Relaxed structures from a DFT study of the 180° domain wall on (10-10) in wurtzite Al0.833Mg0.083Zr0.083N

They can include metastable forms and reference structures, such as a clean host or a free molecule. Learned potentials proposed many of the starting structures, and made any amorphous part.

The alloy with the wall at one place (Al90Mg9N108Zr9), relaxed in r2SCAN+rVV10:
216
Lattice="10.0117 0 0 0 9.5221 0 0.0347 1.5746 24.7893" pbc="T T T"
N 7.69 8.478 0.844
N 2.683 2.299 0.948
Al 9.776 2.348 0.934
N 7.807 2.446 0.888
Mg 9.898 8.579 0.923
Al 4.59 2.314 0.969
N 2.815 5.473 1.036
Al 4.673 5.464 0.969
Al 9.737 5.476 1.01
N 2.646 8.625 0.955
Al 4.585 8.613 0.979
N 7.775 5.482 1.106
Al 2.115 0.716 1.841
N 5.17 0.717 1.82
Zr 7.257 0.661 1.769
N 0.279 3.896 1.843
Al 2.184 3.914 1.831
N 5.271 3.862 1.847
N 0.202 0.821 1.901
Al 7.15 3.919 1.853
Al 2.183 7.005 1.888
N 5.247 7.045 1.851
Al 7.147 7.042 1.904
N 0.32 6.921 1.963
N 2.731 0.604 3.596
N 2.76 3.958 3.601
N 7.807 3.998 3.619
Al 4.59 0.664 3.671
Al 9.771 0.692 3.71
Al 4.612 3.909 3.655
Al 9.739 3.911 3.663
N 2.768 7.049 3.727
N 7.784 7.05 3.704
Al 9.701 7.03 3.7
Al 4.664 7.054 3.677
N 7.845 0.553 3.75
N 5.316 8.633 4.43
Al 2.183 5.436 4.529
Al 2.166 8.646 4.545
N 0.028 2.315 4.625
Mg 2.181 2.291 4.606
N 5.167 2.303 4.571
N 0.265 5.457 4.635
N 5.287 5.46 4.578
Al 7.179 5.506 4.577
N 0.249 8.617 4.611
Al 7.158 8.556 4.632
Zr 7.275 2.306 4.654
N 2.825 5.313 6.329
Al 4.735 5.393 6.403
N 7.75 5.431 6.4
Al 9.663 5.424 6.417
Al 9.664 8.649 6.418
Mg 4.768 8.688 6.389
N 2.683 8.753 6.357
Al 4.641 2.281 6.477
Al 9.745 2.311 6.476
N 7.735 8.609 6.472
N 2.771 2.282 6.567
N 7.849 2.335 6.599
N 0.236 0.697 7.326
N 5.374 0.823 7.29
N 0.193 7.031 7.34
Zr 2.296 7.039 7.316
Al 7.128 6.986 7.308
Al 2.155 0.735 7.359
Al 7.179 0.735 7.355
Al 2.199 3.831 7.36
N 0.285 3.9 7.368
N 5.289 3.869 7.352
Al 7.175 3.896 7.395
N 5.214 6.92 7.419
N 7.861 0.846 9.125
N 7.802 6.89 9.106
N 2.564 0.669 9.195
Mg 4.64 0.737 9.159
Al 9.797 0.753 9.16
N 2.775 3.905 9.168
Al 4.685 3.859 9.181
N 7.807 3.882 9.158
Al 9.711 3.875 9.178
Al 4.703 6.989 9.238
Al 9.709 6.98 9.174
N 2.784 7.033 9.322
Al 7.164 5.365 10.043
N 0.265 2.325 10.1
Al 2.186 2.302 10.084
N 5.329 2.398 10.143
Al 7.182 2.357 10.075
N 0.298 5.446 10.091
Al 2.2 5.418 10.148
N 5.271 5.431 10.136
N 0.143 8.604 10.096
Al 2.135 8.644 10.135
Zr 7.302 8.659 10.062
N 5.284 8.52 10.177
N 2.819 2.402 11.819
N 7.853 5.306 11.809
Al 4.678 2.332 11.886
N 7.782 2.291 11.881
Al 9.705 2.285 11.921
Al 4.622 5.4 11.928
Al 9.777 5.397 11.908
N 2.732 8.544 11.876
Al 4.591 8.634 11.933
N 2.732 5.443 11.961
Al 9.794 8.671 11.983
N 7.849 8.736 12.064
Al 7.165 0.815 12.838
Al 2.189 3.826 12.831
Al 7.198 3.808 12.808
N 0.268 3.852 12.846
N 5.312 3.886 12.838
Zr 7.222 6.946 12.838
N 0.214 7.021 12.838
Al 2.183 7.048 12.834
N 0.189 10.25 12.835
N 5.25 10.225 12.829
Mg 2.239 10.269 12.844
N 5.169 7.021 12.853
N 2.819 3.739 14.574
Al 4.657 3.851 14.625
N 7.785 3.875 14.613
N 2.737 7.17 14.62
Al 9.759 10.306 14.636
N 7.818 10.405 14.619
Al 9.719 3.882 14.694
Al 4.588 7.043 14.692
Al 9.825 6.968 14.715
Al 4.639 10.247 14.665
N 7.88 6.862 14.751
N 2.8 10.22 14.814
N 5.258 2.291 15.533
Al 7.153 2.382 15.515
N 5.221 5.45 15.504
N 5.274 8.637 15.523
N 0.294 2.299 15.557
Al 2.235 2.289 15.554
Al 7.184 5.343 15.608
N 0.202 5.427 15.592
Mg 2.296 5.413 15.565
N 0.126 8.655 15.586
Al 2.188 8.668 15.557
Zr 7.389 8.656 15.598
Al 5.269 2.333 17.437
Al 0.423 2.353 17.447
N 7.207 2.404 17.393
Al 5.298 5.423 17.417
N 7.181 5.379 17.441
Al 5.223 8.657 17.438
N 2.337 2.313 17.472
Al 0.401 5.435 17.465
Al 0.421 8.614 17.508
N 2.324 8.654 17.459
N 2.288 5.424 17.594
N 7.161 8.646 17.59
N 9.72 3.865 18.22
N 4.696 7.046 18.205
Al 7.871 3.926 18.323
Al 2.767 7.022 18.339
Al 2.867 3.88 18.412
N 4.773 3.875 18.379
Mg 7.927 6.952 18.42
N 9.953 7.051 18.377
N 4.794 10.246 18.384
N 9.914 10.242 18.36
Al 2.847 10.255 18.354
Zr 7.85 10.324 18.446
N 2.388 3.831 20.204
Al 5.358 3.817 20.206
N 7.292 3.848 20.176
Mg 0.339 3.872 20.176
Al 0.41 7.043 20.21
Zr 5.233 7.047 20.223
N 2.395 7.057 20.237
N 2.308 10.251 20.181
Al 0.415 10.246 20.252
Al 5.299 10.283 20.269
N 7.271 7.053 20.384
N 7.199 10.25 20.378
N 9.729 2.191 21.147
Al 2.872 2.308 21.13
Al 2.806 5.373 21.132
Al 7.918 5.416 21.098
N 9.813 8.637 21.065
Al 2.8 8.697 21.141
Al 7.919 8.656 21.137
N 4.792 2.296 21.169
Al 7.875 2.319 21.202
N 4.744 5.323 21.199
N 9.771 5.577 21.167
N 4.71 8.771 21.211
Al 0.384 2.265 22.907
N 2.28 2.281 22.941
N 7.247 5.273 22.863
N 2.252 5.351 22.897
Al 0.392 5.454 22.931
Al 0.384 8.659 22.918
N 2.241 8.74 22.887
N 7.243 8.795 22.873
Al 5.354 2.284 23.008
N 7.261 2.298 23.014
Al 5.344 5.36 22.992
Al 5.339 8.725 23.006
N 9.804 10.222 23.702
Al 7.941 3.841 23.798
Al 2.816 3.853 23.824
N 9.835 3.859 23.813
Mg 2.791 7.049 23.82
Al 2.803 10.23 23.83
Al 7.955 10.249 23.785
N 4.758 3.844 23.881
N 5.133 7.039 23.873
Zr 7.655 7.042 23.853
N 9.82 7.058 23.865
N 4.745 10.245 23.885
